Relaxed structures from a DFT study of the Σ19 (331)[1-10] symmetric tilt grain boundary in rock-salt TiN

They can include metastable forms and reference structures, such as a clean host or a free molecule. Learned potentials proposed many of the starting structures, and made any amorphous part.

One form of the boundary (52 N and 52 Ti atoms), relaxed in r2SCAN:
104
Lattice="5.9852 0 0 -1.4963 6.5222 0 0 0 26.271" pbc="T T T"
Ti 4.489 6.511 0.441
Ti 2.993 0.011 0.518
N 1.497 4.467 0.976
N 4.49 4.466 0.983
Ti 1.493 2.401 1.44
Ti 4.486 2.402 1.422
N 1.508 0.343 1.937
N 4.48 0.345 1.938
Ti 0.005 4.814 2.436
Ti 2.986 4.821 2.444
N 0.001 2.746 2.888
N 2.991 2.744 2.883
Ti 0.003 0.673 3.319
Ti 2.995 0.697 3.484
N 1.495 5.169 3.898
N 4.489 5.167 3.903
Ti 4.475 3.036 4.349
Ti 1.525 3.06 4.378
N 1.444 1.027 4.832
N 4.538 1.039 4.832
Ti 0.005 5.545 5.356
Ti 2.981 5.583 5.367
N 0.001 3.394 5.717
N 2.995 3.484 5.687
Ti 0.008 1.272 6.177
Ti 4.487 3.811 7.022
N 4.493 5.827 6.959
Ti 1.494 3.811 7.073
N 1.501 5.827 7.135
Ti 3.001 1.272 7.917
N 2.994 3.394 8.378
N 0.003 3.484 8.407
Ti 2.997 5.545 8.739
Ti -0.012 5.583 8.727
N 1.546 1.039 9.263
N 4.436 1.027 9.263
Ti 1.482 3.036 9.745
Ti 4.518 3.06 9.716
N 1.496 5.167 10.191
N 4.487 5.169 10.196
Ti 0.002 0.697 10.61
Ti 2.996 0.673 10.775
N -0.001 2.744 11.211
N 2.993 2.746 11.206
Ti -0.007 4.821 11.651
Ti 2.997 4.814 11.658
N 1.488 0.345 12.156
N 4.5 0.343 12.157
Ti 1.494 2.402 12.672
Ti 4.485 2.401 12.654
N 1.497 4.466 13.111
N 4.49 4.467 13.118
Ti 0 0.011 13.576
Ti 1.496 6.511 13.654
N -0.001 2.056 14.119
N 2.992 2.055 14.112
Ti 0.003 4.12 14.557
Ti 2.996 4.121 14.575
N 0.009 6.178 15.074
N 2.981 6.179 15.073
Ti 1.503 1.701 15.579
Ti 4.484 1.708 15.571
N 1.498 3.778 16.019
N 4.488 3.776 16.024
Ti 4.486 5.85 16.455
Ti 1.494 5.825 16.619
N 0 1.355 17.039
N 2.994 1.353 17.034
Ti 0.014 3.486 17.484
Ti 2.964 3.462 17.514
N -0.049 5.484 17.967
N 3.045 5.495 17.967
Ti 1.508 0.939 18.502
Ti 4.484 0.977 18.491
N 1.494 3.038 18.823
N 4.487 3.128 18.852
Ti 4.481 5.25 19.313
N -0.004 0.695 20.095
Ti 0.002 2.711 20.157
Ti 2.995 2.711 20.208
N 2.988 0.695 20.271
Ti 1.488 5.25 21.052
N 4.486 3.038 21.542
N 1.495 3.128 21.513
Ti 4.501 0.939 21.863
Ti 1.492 0.977 21.874
N 0.053 5.495 22.398
N 2.943 5.484 22.398
Ti -0.029 3.462 22.851
Ti 3.007 3.486 22.881
N 0.002 1.353 23.332
N 2.993 1.355 23.326
Ti 4.487 5.825 23.746
Ti 1.493 5.85 23.911
N 1.495 3.776 24.342
N 4.49 3.778 24.347
Ti 1.492 1.708 24.794
Ti 4.496 1.701 24.786
N -0.012 6.179 25.293
N 3.001 6.178 25.291
Ti 0.004 4.121 25.79
Ti 2.995 4.12 25.808
N 2.992 2.056 26.247
N -0.001 2.055 26.254

One form of the boundary (TiN), relaxed in r2SCAN:
{"group": "Cmc2_1", "cell": {"a": 2.993, "b": 13.044, "c": 26.286}, "sites": [["N", "4a", 0, 0.0165, 0.03], ["N", "4a", 0, 0.0357, 0.4193], ["N", "4a", 0, 0.0695, 0.1415], ["N", "4a", 0, 0.0885, 0.312], ["N", "4a", 0, 0.2241, 0.7779], ["N", "4a", 0, 0.2482, 0.6747], ["N", "4a", 0, 0.2795, 0.8832], ["N", "4a", 0, 0.2994, 0.566], ["N", "4a", 0, 0.3321, 0.9931], ["N", "4a", 0, 0.3523, 0.455], ["N", "4a", 0, 0.3847, 0.1038], ["N", "4a", 0, 0.4081, 0.3427], ["N", "4a", 0, 0.4419, 0.2214], ["Ti", "4a", 0, 0.0577, 0.7858], ["Ti", "4a", 0, 0.0871, 0.6595], ["Ti", "4a", 0, 0.1191, 0.8993], ["Ti", "4a", 0, 0.1409, 0.5481], ["Ti", "4a", 0, 0.1737, 0.0103], ["Ti", "4a", 0, 0.1932, 0.4378], ["Ti", "4a", 0, 0.226, 0.122], ["Ti", "4a", 0, 0.2404, 0.3278], ["Ti", "4a", 0, 0.2873, 0.2265], ["Ti", "4a", 0, 0.4095, 0.6936], ["Ti", "4a", 0, 0.438, 0.8619], ["Ti", "4a", 0, 0.4576, 0.5858], ["Ti", "4a", 0, 0.4903, 0.9744]]}

One form of the boundary (48 N and 48 Ti atoms), relaxed in r2SCAN:
96
Lattice="5.9852 0 0 1.4963 6.5222 0 0 0 24.3754" pbc="T T T"
N 1.496 2.057 0.285
N 4.491 2.061 0.288
Ti 1.496 0 0.76
Ti 4.489 0 0.76
N 2.993 4.465 1.235
N 5.984 4.461 1.232
Ti 3 2.403 1.743
Ti 5.98 2.402 1.751
N 2.994 0.345 2.23
N 5.984 0.346 2.218
Ti 1.494 4.81 2.707
Ti 4.489 4.804 2.702
N 1.495 2.745 3.198
N 4.487 2.753 3.197
Ti 1.478 0.703 3.691
Ti 4.511 0.722 3.682
N 3.005 5.128 4.116
N 5.971 5.144 4.12
Ti 2.928 3.042 4.631
Ti 6.044 3.047 4.63
N 3.008 1.09 5.226
N 5.968 1.08 5.242
Ti 1.491 5.402 5.528
Ti 4.488 5.65 5.504
N 1.491 3.409 5.977
Ti 1.493 1.39 6.809
N 2.987 5.798 6.842
Ti 4.486 1.39 6.898
N 5.98 5.798 6.865
N 4.483 3.409 7.73
Ti 4.483 5.402 8.179
Ti 1.495 5.65 8.203
N 2.975 1.08 8.465
N 6 1.09 8.481
Ti 3.051 3.047 9.077
Ti 5.921 3.042 9.076
N 2.979 5.144 9.587
N 5.997 5.128 9.591
Ti 1.519 0.722 10.025
Ti 4.471 0.703 10.016
N 4.488 2.745 10.509
N 1.495 2.753 10.511
Ti 1.496 4.804 11.005
Ti 4.487 4.81 11.001
N 2.991 0.346 11.489
N 5.986 0.345 11.477
Ti 2.987 2.402 11.956
Ti 5.992 2.403 11.964
N 2.991 4.461 12.476
N 5.985 4.465 12.473
Ti 1.496 0 12.947
Ti 4.489 0 12.947
N 1.498 2.061 13.419
N 4.489 2.057 13.422
Ti 1.501 4.12 13.938
Ti 4.482 4.119 13.931
N 1.498 6.176 14.406
N 4.488 6.177 14.418
Ti 2.993 1.719 14.89
Ti 5.987 1.712 14.894
N 2.994 3.77 15.384
N 5.986 3.777 15.385
Ti 2.97 5.8 15.87
Ti 6.003 5.819 15.879
N 1.51 1.378 16.307
N 4.477 1.394 16.304
Ti 1.438 3.475 16.818
Ti 4.554 3.48 16.818
N 1.514 5.443 17.429
N 4.474 5.432 17.414
Ti 2.994 0.872 17.692
Ti 5.991 1.12 17.715
N 5.991 3.113 18.165
N 4.494 0.725 19.03
Ti 5.988 5.133 18.997
N 1.502 0.725 19.053
Ti 2.996 5.133 19.086
N 2.998 3.113 19.918
Ti 5.986 0.872 20.39
Ti 2.998 1.12 20.367
N 1.481 5.432 20.668
N 4.507 5.443 20.653
Ti 1.561 3.48 21.264
Ti 4.43 3.475 21.265
N 1.484 1.394 21.778
N 4.503 1.378 21.775
Ti 3.011 5.819 22.203
Ti 5.963 5.8 22.213
N 2.994 3.777 22.697
N 5.987 3.77 22.698
Ti 2.995 1.712 23.188
Ti 5.985 1.719 23.193
N 1.495 6.177 23.665
N 4.49 6.176 23.676
Ti 4.494 4.12 24.144
Ti 1.489 4.119 24.152

The cleaved cell (52 N and 52 Ti atoms, net moment 1.2 μB), relaxed in r2SCAN:
104
Lattice="5.9852 0 0 -1.4963 6.5222 0 0 0 39.271" pbc="T T F"
Ti 1.469 3.963 6.562
N 1.499 5.875 6.831
Ti 2.987 1.268 7.442
N 2.954 3.415 7.663
N 0.055 3.566 7.734
Ti 2.926 5.472 8.326
Ti 0.086 5.536 8.354
N 1.533 1.024 8.705
N 4.45 1.025 8.691
Ti 4.534 3.128 9.011
Ti 1.49 3.006 9.225
N 4.492 5.144 9.66
N 1.508 5.156 9.697
Ti -0.004 0.705 10.041
Ti 3.005 0.717 10.27
N -0.015 2.739 10.625
N 3.003 2.756 10.627
Ti -0.015 4.8 11.114
Ti 3.014 4.793 11.124
N 1.486 0.346 11.616
N 4.508 0.336 11.617
Ti 1.498 2.401 12.128
Ti 4.487 2.395 12.064
N 1.498 4.461 12.573
N 4.492 4.464 12.578
Ti 0.004 0.024 13.036
Ti 1.495 6.506 13.115
N -0.005 2.057 13.562
N 2.999 2.054 13.557
Ti 0.006 4.108 14.017
Ti 2.992 4.116 14.038
N 0.006 6.172 14.527
N 2.982 6.175 14.526
Ti 1.501 1.697 15.031
Ti 4.481 1.704 15.019
N 1.497 3.776 15.471
N 4.488 3.774 15.475
Ti 4.485 5.851 15.911
Ti 1.492 5.826 16.073
N -0.002 1.354 16.489
N 2.994 1.352 16.488
Ti 0.011 3.482 16.934
Ti 2.962 3.459 16.962
N -0.047 5.481 17.422
N 3.042 5.493 17.421
Ti 4.485 0.975 17.95
Ti 1.502 0.935 17.957
N 1.494 3.034 18.275
N 4.484 3.126 18.302
Ti 4.478 5.252 18.769
N -0.005 0.698 19.55
Ti 0 2.718 19.612
N 2.988 0.698 19.721
Ti 2.993 2.718 19.659
Ti 1.486 5.252 20.502
N 4.487 3.034 20.996
N 1.492 3.126 20.969
Ti 4.494 0.935 21.314
Ti 1.493 0.975 21.321
N 0.05 5.493 21.85
N 2.946 5.481 21.849
Ti -0.031 3.459 22.309
Ti 3.003 3.482 22.337
N 0.001 1.352 22.783
N 2.991 1.354 22.782
Ti 4.485 5.826 23.198
Ti 1.492 5.851 23.36
N 1.495 3.774 23.796
N 4.49 3.776 23.8
Ti 4.493 1.697 24.24
Ti 1.488 1.704 24.252
N -0.011 6.175 24.745
N 2.999 6.172 24.744
Ti 0 4.116 25.233
Ti 2.999 4.108 25.254
N 0.006 2.054 25.714
N 2.988 2.057 25.709
Ti 2.997 0.024 26.235
Ti 4.488 6.506 26.156
N 1.5 4.464 26.693
N 4.49 4.461 26.698
Ti 4.491 2.401 27.143
Ti 1.495 2.395 27.207
N 1.516 0.336 27.654
N 4.479 0.346 27.655
Ti 0.021 4.793 28.147
Ti 2.978 4.8 28.157
N 2.977 2.739 28.646
N 0.011 2.756 28.644
Ti 0.013 0.717 29.001
Ti 2.988 0.705 29.23
N 1.5 5.144 29.611
N 4.5 5.156 29.574
Ti 4.483 3.006 30.046
Ti 1.541 3.128 30.26
N 1.457 1.025 30.58
N 4.526 1.024 30.566
Ti -0.067 5.472 30.945
Ti 3.078 5.536 30.917
N 3.048 3.566 31.537
N -0.039 3.415 31.608
Ti -0.006 1.268 31.829
N 4.492 5.875 32.44
Ti 4.462 3.963 32.709
